Relaxed structures from a DFT study of these cases:
- HfCl4 adsorbed on a full inhibitor layer of trichloro(propyl)silane (bound by Si(nPr)Cl3 → SiC3H7Cl2* + Cl*; 2.0 per nm²) on bare Cu(111)
- HfCl4 adsorbed on a full inhibitor layer of trichloro(propyl)silane (bound by Si(nPr)Cl3 → SiC3H7Cl2* + Cl*; 2.0 per nm²), less one molecule per cell, on bare Cu(111)
- the reaction HfCl4 → HfCl3* + Cl* at a full inhibitor layer of trichloro(propyl)silane (bound by Si(nPr)Cl3 → SiC3H7Cl2* + Cl*; 2.0 per nm²), less one molecule per cell, on bare Cu(111)

They can include metastable forms and reference structures, such as a clean host or a free molecule. Learned potentials proposed many of the starting structures, and made any amorphous part.

A slab (C6Cl10Cu108H14HfSi2), relaxed in r2SCAN+rVV10 with the first 54 atoms held:
141
Lattice="13.0813 0 0 -6.5407 11.3288 0 0 0 25" pbc="T T F"
Cu 2.907 0 6
Cu 7.267 0 6
Cu 11.628 0 6
Cu 0.727 1.259 6
Cu 5.087 1.259 6
Cu 9.448 1.259 6
Cu -1.454 2.518 6
Cu 2.907 2.518 6
Cu 7.267 2.518 6
Cu 0.727 3.776 6
Cu 5.087 3.776 6
Cu 9.448 3.776 6
Cu -1.454 5.035 6
Cu 2.907 5.035 6
Cu 7.267 5.035 6
Cu -3.634 6.294 6
Cu 0.727 6.294 6
Cu 5.087 6.294 6
Cu -1.454 7.553 6
Cu 2.907 7.553 6
Cu 7.267 7.553 6
Cu -3.634 8.811 6
Cu 0.727 8.811 6
Cu 5.087 8.811 6
Cu -5.814 10.07 6
Cu -1.453 10.07 6
Cu 2.907 10.07 6
Cu 1.454 0 8.056
Cu 5.814 0 8.056
Cu 10.174 0 8.056
Cu -0.727 1.259 8.056
Cu 3.634 1.259 8.056
Cu 7.994 1.259 8.056
Cu 1.454 2.518 8.056
Cu 5.814 2.518 8.056
Cu 10.174 2.518 8.056
Cu -0.727 3.776 8.056
Cu 3.634 3.776 8.056
Cu 7.994 3.776 8.056
Cu -2.907 5.035 8.056
Cu 1.454 5.035 8.056
Cu 5.814 5.035 8.056
Cu -0.727 6.294 8.056
Cu 3.634 6.294 8.056
Cu 7.994 6.294 8.056
Cu -2.907 7.553 8.056
Cu 1.454 7.553 8.056
Cu 5.814 7.553 8.056
Cu -5.087 8.811 8.056
Cu -0.727 8.811 8.056
Cu 3.634 8.811 8.056
Cu -2.907 10.07 8.056
Cu 1.454 10.07 8.056
Cu 5.814 10.07 8.056
Cu 10.9 1.249 10.089
Cu 2.183 1.252 10.077
Cu 6.532 1.262 10.125
Cu -0.016 2.516 10.096
Cu 4.361 2.502 10.095
Cu 8.708 2.492 10.123
Cu 6.546 3.749 10.116
Cu 2.166 3.768 10.086
Cu 10.908 3.761 10.117
Cu -0.013 5.037 10.077
Cu 4.361 5.024 10.076
Cu 8.709 5.025 10.081
Cu -2.186 6.27 10.096
Cu 2.163 6.273 10.093
Cu 6.541 6.294 10.094
Cu -0.003 7.527 10.107
Cu 4.37 7.546 10.096
Cu 8.708 7.541 10.078
Cu -2.184 8.812 10.096
Cu 2.177 8.808 10.085
Cu 6.529 8.806 10.097
Cu -4.377 10.053 10.093
Cu -0.018 10.052 10.098
Cu 4.361 10.057 10.137
Cu -2.174 11.311 10.114
Cu 2.182 11.324 10.102
Cu 6.529 11.305 10.114
Cu 0.748 1.267 12.074
Cu 9.443 1.257 12.134
Cu 2.889 2.524 12.103
Cu 0.721 3.802 12.133
Cu 5.08 3.788 12.103
Cu 9.425 3.805 12.085
Cu 2.927 5.016 12.104
Cu 7.261 5.044 12.127
Cu 5.09 6.259 12.115
Cu 9.433 6.287 12.101
Cu -1.47 7.53 12.091
Cu 2.911 7.514 12.082
Cu -3.642 8.778 12.095
Cu 0.721 8.762 12.091
Cu 2.881 10.029 12.125
Cu -3.663 11.316 12.075
Cu 0.696 11.312 12.103
Cu 5.099 11.292 12.15
Cu 5.067 1.246 12.172
Cu -1.435 2.532 12.157
Cu 7.257 2.51 12.242
Cu -1.452 5.035 12.19
Cu 0.733 6.272 12.196
Cu 7.264 7.551 12.153
Cu 5.071 8.77 12.198
Cu -1.468 10.047 12.218
Cu 7.272 10.05 12.18
Cl 10.962 1.238 13.999
Si 0.135 4.721 14.221
Si 6.936 8.462 14.239
Cl 1.673 10.287 14.446
Cl 4.147 1.632 14.54
Cl 7.5 2.387 14.634
Cl -1.694 9.582 14.573
H 7.798 5.458 14.709
Hf 6.188 0.313 14.824
Cl -5.477 10.437 14.773
Cl -1.872 5.013 14.895
Cl 1.062 6.52 14.894
Cl 4.893 8.548 14.861
H 0.361 2.446 15.027
H 1.89 3.305 15.079
C 0.828 3.387 15.344
H -4.233 7.567 15.451
H 6.313 5.828 15.567
C 7.401 5.953 15.608
C 7.766 7.435 15.571
H 7.49 7.92 16.517
C 0.669 3.578 16.852
H 7.698 4.208 16.869
C 7.951 5.268 16.855
H 9.038 5.359 16.901
Cl 6.219 0.258 17.143
H -0.392 3.67 17.101
H 1.145 4.515 17.157
H 0.792 1.47 17.343
H 2.345 2.306 17.384
C 1.282 2.408 17.615
H 7.539 5.728 17.757
H 1.182 2.541 18.694

A slab (C6Cl10Cu108H14HfSi2), relaxed in r2SCAN+rVV10 with the first 54 atoms held:
141
Lattice="13.0813 0 0 -6.5407 11.3288 0 0 0 25" pbc="T T F"
Cu 2.907 0 6
Cu 7.267 0 6
Cu 11.628 0 6
Cu 0.727 1.259 6
Cu 5.087 1.259 6
Cu 9.448 1.259 6
Cu -1.454 2.518 6
Cu 2.907 2.518 6
Cu 7.267 2.518 6
Cu 0.727 3.776 6
Cu 5.087 3.776 6
Cu 9.448 3.776 6
Cu -1.454 5.035 6
Cu 2.907 5.035 6
Cu 7.267 5.035 6
Cu -3.634 6.294 6
Cu 0.727 6.294 6
Cu 5.087 6.294 6
Cu -1.454 7.553 6
Cu 2.907 7.553 6
Cu 7.267 7.553 6
Cu -3.634 8.811 6
Cu 0.727 8.811 6
Cu 5.087 8.811 6
Cu -5.814 10.07 6
Cu -1.453 10.07 6
Cu 2.907 10.07 6
Cu 1.454 0 8.056
Cu 5.814 0 8.056
Cu 10.174 0 8.056
Cu -0.727 1.259 8.056
Cu 3.634 1.259 8.056
Cu 7.994 1.259 8.056
Cu 1.454 2.518 8.056
Cu 5.814 2.518 8.056
Cu 10.174 2.518 8.056
Cu -0.727 3.776 8.056
Cu 3.634 3.776 8.056
Cu 7.994 3.776 8.056
Cu -2.907 5.035 8.056
Cu 1.454 5.035 8.056
Cu 5.814 5.035 8.056
Cu -0.727 6.294 8.056
Cu 3.634 6.294 8.056
Cu 7.994 6.294 8.056
Cu -2.907 7.553 8.056
Cu 1.454 7.553 8.056
Cu 5.814 7.553 8.056
Cu -5.087 8.811 8.056
Cu -0.727 8.811 8.056
Cu 3.634 8.811 8.056
Cu -2.907 10.07 8.056
Cu 1.454 10.07 8.056
Cu 5.814 10.07 8.056
Cu 6.547 1.225 10.076
Cu 10.892 1.246 10.1
Cu 2.179 1.252 10.082
Cu -0.023 2.508 10.102
Cu 4.352 2.521 10.081
Cu 8.715 2.492 10.091
Cu 2.155 3.763 10.106
Cu 6.523 3.773 10.079
Cu 10.898 3.753 10.12
Cu -0.013 5.036 10.101
Cu 4.357 5.023 10.091
Cu 8.708 5.023 10.082
Cu -2.179 6.279 10.112
Cu 2.158 6.275 10.098
Cu 6.546 6.3 10.106
Cu -0.001 7.542 10.147
Cu -4.361 7.556 10.104
Cu 4.372 7.551 10.099
Cu -2.184 8.801 10.094
Cu 2.172 8.804 10.09
Cu 6.528 8.812 10.101
Cu -4.361 10.05 10.119
Cu -0.008 10.062 10.127
Cu 4.352 10.052 10.146
Cu -2.175 11.31 10.091
Cu 2.172 11.319 10.129
Cu 6.533 11.307 10.111
Cu 2.913 0.037 12.101
Cu 0.763 1.262 12.091
Cu 5.074 1.282 12.098
Cu 2.906 2.52 12.144
Cu 7.229 2.525 12.095
Cu 9.385 3.777 12.103
Cu 2.915 5.004 12.106
Cu 7.242 5.022 12.145
Cu 5.089 6.26 12.109
Cu 9.402 6.253 12.094
Cu -1.462 7.501 12.134
Cu 2.927 7.499 12.077
Cu 0.729 8.77 12.143
Cu 2.926 10.038 12.146
Cu -1.481 10.109 12.149
Cu 5.113 11.297 12.135
Cu 7.213 0.07 12.236
Cu 9.405 1.291 12.156
Cu -1.438 2.509 12.177
Cu 0.711 3.764 12.175
Cu 5.078 3.765 12.181
Cu -1.474 5 12.169
Cu 0.748 6.261 12.209
Cu 7.262 7.546 12.175
Cu -3.651 8.781 12.172
Cu 5.088 8.768 12.212
Cu -5.795 10.058 12.173
Cl 10.894 1.15 13.985
Cl -2.095 8.755 13.984
Cl 1.484 9.988 13.99
Si -0.079 4.489 14.238
Si 7.003 8.589 14.237
Hf 6.035 2.161 14.49
Cl -2.127 5.013 14.71
Cl -5.478 10.623 14.694
Cl 0.918 6.304 14.8
Cl 4.947 8.642 14.827
H 2.133 2.422 15.013
Cl 4.877 4.122 15.01
H 7.706 5.641 15.031
H -0.326 2.432 15.518
H -4.153 7.78 15.491
Cl 4.86 0.479 15.562
Cl 8.062 2.342 15.594
C 0.283 3.331 15.664
C 7.849 7.705 15.655
C 1.749 2.978 15.88
H 2.338 3.895 15.939
C 7.424 6.262 15.893
H 6.335 6.211 15.961
H -0.116 3.844 16.548
H 7.619 8.316 16.537
H 1.415 1.213 17.097
H 9.129 5.68 17.103
C 1.951 2.163 17.151
C 8.038 5.695 17.166
H 3.007 1.946 17.316
H 7.697 4.675 17.348
H 1.577 2.708 18.021
H 7.763 6.304 18.03

A slab (C6Cl10Cu108H14HfSi2), relaxed in r2SCAN+rVV10 with the first 54 atoms held:
141
Lattice="13.0813 0 0 -6.5407 11.3288 0 0 0 25" pbc="T T F"
Cu 2.907 0 6
Cu 7.267 0 6
Cu 11.628 0 6
Cu 0.727 1.259 6
Cu 5.087 1.259 6
Cu 9.448 1.259 6
Cu -1.454 2.518 6
Cu 2.907 2.518 6
Cu 7.267 2.518 6
Cu 0.727 3.776 6
Cu 5.087 3.776 6
Cu 9.448 3.776 6
Cu -1.454 5.035 6
Cu 2.907 5.035 6
Cu 7.267 5.035 6
Cu -3.634 6.294 6
Cu 0.727 6.294 6
Cu 5.087 6.294 6
Cu -1.454 7.553 6
Cu 2.907 7.553 6
Cu 7.267 7.553 6
Cu -3.634 8.811 6
Cu 0.727 8.811 6
Cu 5.087 8.811 6
Cu -5.814 10.07 6
Cu -1.453 10.07 6
Cu 2.907 10.07 6
Cu 1.454 0 8.056
Cu 5.814 0 8.056
Cu 10.174 0 8.056
Cu -0.727 1.259 8.056
Cu 3.634 1.259 8.056
Cu 7.994 1.259 8.056
Cu 1.454 2.518 8.056
Cu 5.814 2.518 8.056
Cu 10.174 2.518 8.056
Cu -0.727 3.776 8.056
Cu 3.634 3.776 8.056
Cu 7.994 3.776 8.056
Cu -2.907 5.035 8.056
Cu 1.454 5.035 8.056
Cu 5.814 5.035 8.056
Cu -0.727 6.294 8.056
Cu 3.634 6.294 8.056
Cu 7.994 6.294 8.056
Cu -2.907 7.553 8.056
Cu 1.454 7.553 8.056
Cu 5.814 7.553 8.056
Cu -5.087 8.811 8.056
Cu -0.727 8.811 8.056
Cu 3.634 8.811 8.056
Cu -2.907 10.07 8.056
Cu 1.454 10.07 8.056
Cu 5.814 10.07 8.056
Cu 6.531 3.768 10.032
Cu 2.173 1.245 10.076
Cu 6.527 1.228 10.111
Cu 10.893 1.239 10.096
Cu -0.025 2.502 10.098
Cu 4.351 2.493 10.081
Cu 8.717 2.486 10.086
Cu 2.157 3.757 10.09
Cu 10.898 3.754 10.126
Cu -0.02 5.028 10.097
Cu 4.351 5.02 10.067
Cu 8.703 5.012 10.084
Cu -2.179 6.274 10.116
Cu 2.16 6.264 10.095
Cu 6.539 6.28 10.094
Cu -0.006 7.534 10.145
Cu 4.372 7.539 10.101
Cu 8.717 7.547 10.096
Cu -2.188 8.793 10.086
Cu 2.171 8.796 10.088
Cu 6.526 8.805 10.089
Cu -4.369 10.039 10.113
Cu 4.352 10.045 10.142
Cu -0.011 10.05 10.114
Cu -2.173 11.312 10.114
Cu 2.175 11.313 10.111
Cu 6.53 11.296 10.113
Cu 2.892 0.02 12.087
Cu 0.758 1.252 12.085
Cu 9.404 1.286 12.144
Cu 2.899 2.518 12.125
Cu 7.234 2.545 12.076
Cu 0.713 3.762 12.145
Cu 5.082 3.763 12.072
Cu 9.387 3.777 12.112
Cu 2.928 4.986 12.11
Cu 5.085 6.234 12.127
Cu 9.392 6.248 12.087
Cu -1.466 7.506 12.145
Cu 2.926 7.489 12.073
Cu 7.248 7.531 12.124
Cu 0.726 8.76 12.138
Cu 2.933 10.028 12.137
Cu -1.482 10.095 12.131
Cu 5.109 11.296 12.141
Cu 7.231 0.051 12.168
Cu 5.064 1.289 12.213
Cu -1.441 2.508 12.17
Cu -1.481 5.009 12.194
Cu 7.225 5 12.158
Cu 0.75 6.252 12.189
Cu -3.656 8.772 12.158
Cu 5.093 8.753 12.206
Cu 7.274 10.044 12.19
Cl 10.875 1.179 13.994
Cl -2.12 8.823 13.999
Cl 1.463 10.03 13.965
Si 0.102 4.527 14.229
Si 6.84 8.467 14.202
Hf 6.154 3.134 14.464
Cl -1.911 5.119 14.726
H 1.908 2.003 14.759
Cl 1.173 6.288 14.807
Cl 4.812 8.584 14.842
Cl -5.544 10.414 14.782
Cl 5.075 1.126 15.003
H 7.469 6.303 15.116
H -4.3 7.463 15.211
C 7.71 7.33 15.411
Cl 8.203 3.104 15.55
Cl 4.985 4.846 15.533
H -0.37 2.563 15.571
C 1.796 2.642 15.647
C 0.427 3.313 15.618
H 2.588 3.394 15.578
H 0.263 3.89 16.538
H 2.934 1.287 16.91
C 1.978 1.813 16.912
C 7.404 7.549 16.892
H 1.183 1.071 17.008
H 6.336 7.399 17.069
H 7.625 8.585 17.167
H 7.982 5.555 17.515
H -3.799 6.742 17.62
H 1.946 2.451 17.797
C 8.21 6.594 17.765
H 7.987 6.744 18.823

A slab (C6Cl6Cu108H14Si2), relaxed in r2SCAN+rVV10 with the first 54 atoms held:
136
Lattice="13.0813 0 0 -6.5407 11.3288 0 0 0 25" pbc="T T F"
Cu 2.907 0 6
Cu 7.267 0 6
Cu 11.628 0 6
Cu 0.727 1.259 6
Cu 5.087 1.259 6
Cu 9.448 1.259 6
Cu -1.454 2.518 6
Cu 2.907 2.518 6
Cu 7.267 2.518 6
Cu 0.727 3.776 6
Cu 5.087 3.776 6
Cu 9.448 3.776 6
Cu -1.454 5.035 6
Cu 2.907 5.035 6
Cu 7.267 5.035 6
Cu -3.634 6.294 6
Cu 0.727 6.294 6
Cu 5.087 6.294 6
Cu -1.454 7.553 6
Cu 2.907 7.553 6
Cu 7.267 7.553 6
Cu -3.634 8.811 6
Cu 0.727 8.811 6
Cu 5.087 8.811 6
Cu -5.814 10.07 6
Cu -1.453 10.07 6
Cu 2.907 10.07 6
Cu 1.454 0 8.056
Cu 5.814 0 8.056
Cu 10.174 0 8.056
Cu -0.727 1.259 8.056
Cu 3.634 1.259 8.056
Cu 7.994 1.259 8.056
Cu 1.454 2.518 8.056
Cu 5.814 2.518 8.056
Cu 10.174 2.518 8.056
Cu -0.727 3.776 8.056
Cu 3.634 3.776 8.056
Cu 7.994 3.776 8.056
Cu -2.907 5.035 8.056
Cu 1.454 5.035 8.056
Cu 5.814 5.035 8.056
Cu -0.727 6.294 8.056
Cu 3.634 6.294 8.056
Cu 7.994 6.294 8.056
Cu -2.907 7.553 8.056
Cu 1.454 7.553 8.056
Cu 5.814 7.553 8.056
Cu -5.087 8.811 8.056
Cu -0.727 8.811 8.056
Cu 3.634 8.811 8.056
Cu -2.907 10.07 8.056
Cu 1.454 10.07 8.056
Cu 5.814 10.07 8.056
Cu 6.533 1.25 10.087
Cu 10.894 1.247 10.107
Cu 2.176 1.251 10.08
Cu -0.022 2.513 10.105
Cu 4.352 2.507 10.09
Cu 8.719 2.491 10.108
Cu 2.164 3.762 10.09
Cu 6.534 3.762 10.085
Cu 10.906 3.762 10.128
Cu -0.013 5.037 10.092
Cu 4.357 5.019 10.086
Cu 8.713 5.023 10.078
Cu -2.176 6.283 10.125
Cu 2.164 6.272 10.101
Cu 6.54 6.288 10.084
Cu -0.012 7.529 10.131
Cu 4.37 7.542 10.1
Cu -4.364 7.557 10.106
Cu -2.185 8.803 10.105
Cu 2.177 8.795 10.079
Cu 6.53 8.813 10.084
Cu -4.371 10.048 10.127
Cu -0.02 10.056 10.102
Cu 4.368 10.056 10.128
Cu -2.176 11.306 10.109
Cu 2.183 11.327 10.102
Cu 6.529 11.305 10.123
Cu 2.905 0.022 12.101
Cu 7.255 0 12.119
Cu 0.756 1.258 12.087
Cu 5.081 1.267 12.129
Cu 2.908 2.515 12.134
Cu 7.239 2.512 12.127
Cu 0.722 3.786 12.134
Cu 5.086 3.756 12.132
Cu 9.4 3.777 12.103
Cu 2.931 5.007 12.109
Cu 7.244 5.016 12.121
Cu 5.081 6.246 12.117
Cu 9.404 6.256 12.094
Cu 2.911 7.533 12.097
Cu 7.232 7.543 12.126
Cu 0.75 8.812 12.099
Cu 2.881 10.037 12.102
Cu 9.392 1.249 12.185
Cu -1.442 2.511 12.176
Cu -1.467 5.019 12.201
Cu 0.748 6.277 12.199
Cu -1.447 7.521 12.161
Cu -3.651 8.784 12.169
Cu 5.083 8.77 12.196
Cu -1.437 10.103 12.187
Cu 7.265 10.051 12.207
Cu 5.084 11.29 12.159
Cl 10.892 1.208 14.024
Cl -2.14 8.797 14.027
Si 0.232 4.617 14.227
Si 6.709 8.427 14.214
H 2.513 2.525 14.405
Cl 1.144 6.457 14.838
Cl -5.599 10.329 14.837
Cl -1.78 4.944 14.863
H 8.635 7.208 15.015
Cl 4.719 8.532 14.951
H 7.191 6.213 15.072
C 7.585 7.203 15.335
H 0.243 2.492 15.414
C 2.346 3.021 15.378
H 2.966 3.925 15.366
C 0.87 3.389 15.497
H 3.843 1.773 16.331
H 2.189 1.184 16.513
C 2.808 2.082 16.485
H 0.661 3.838 16.476
C 7.487 7.445 16.841
H 7.804 8.466 17.071
H 6.444 7.36 17.158
H -3.678 6.556 17.331
H 8.052 5.426 17.406
H 2.738 2.567 17.462
C 8.353 6.455 17.614
H 8.276 6.618 18.691
